Relaxed point defects in TiMnGe (Pnma)

Each is one defect in a periodic cell, named by the atoms that it adds and removes. Nearby atoms may have rearranged, and its site needn't be the most stable one. Unless it was free, the lattice is the bulk crystal's, which may come from another functional.

One interstitial O atom (Ge8Mn8OTi8, net moment 0.1 μB), relaxed in r2SCAN with the lattice free:
25
Lattice="0 -7.4279 0 6.4661 11.1419 0.0392 0.0459 -11.1418 7.7512" pbc="T T T"
Mn 2.374 -0.975 0.511
Mn 2.374 2.82 0.511
Ge 4.824 2.768 1.128
Ge 4.824 6.506 1.128
Ti 0.171 -6.505 1.407
Ti 0.237 -2.791 1.394
Ti 3.485 -2.791 2.621
Ti 3.462 0.923 2.607
Ge 1.503 -8.314 2.793
Ge 1.503 -4.696 2.793
Mn 5.553 -0.956 3.505
Mn 5.553 2.801 3.505
Mn 0.898 -10.219 4.398
Mn 1.084 -6.505 4.383
O 2.786 -2.791 4.461
Ge 4.932 0.923 5.002
Ge 5.185 -2.791 5.098
Ti 3.082 -8.404 5.266
Ti 3.082 -4.606 5.266
Ti 6.313 -4.677 6.508
Ti 6.313 -0.906 6.508
Ge 1.732 -13.933 6.755
Ge 1.647 -10.219 6.932
Mn 4.189 -10.219 7.386
Mn 4.217 -6.505 7.384
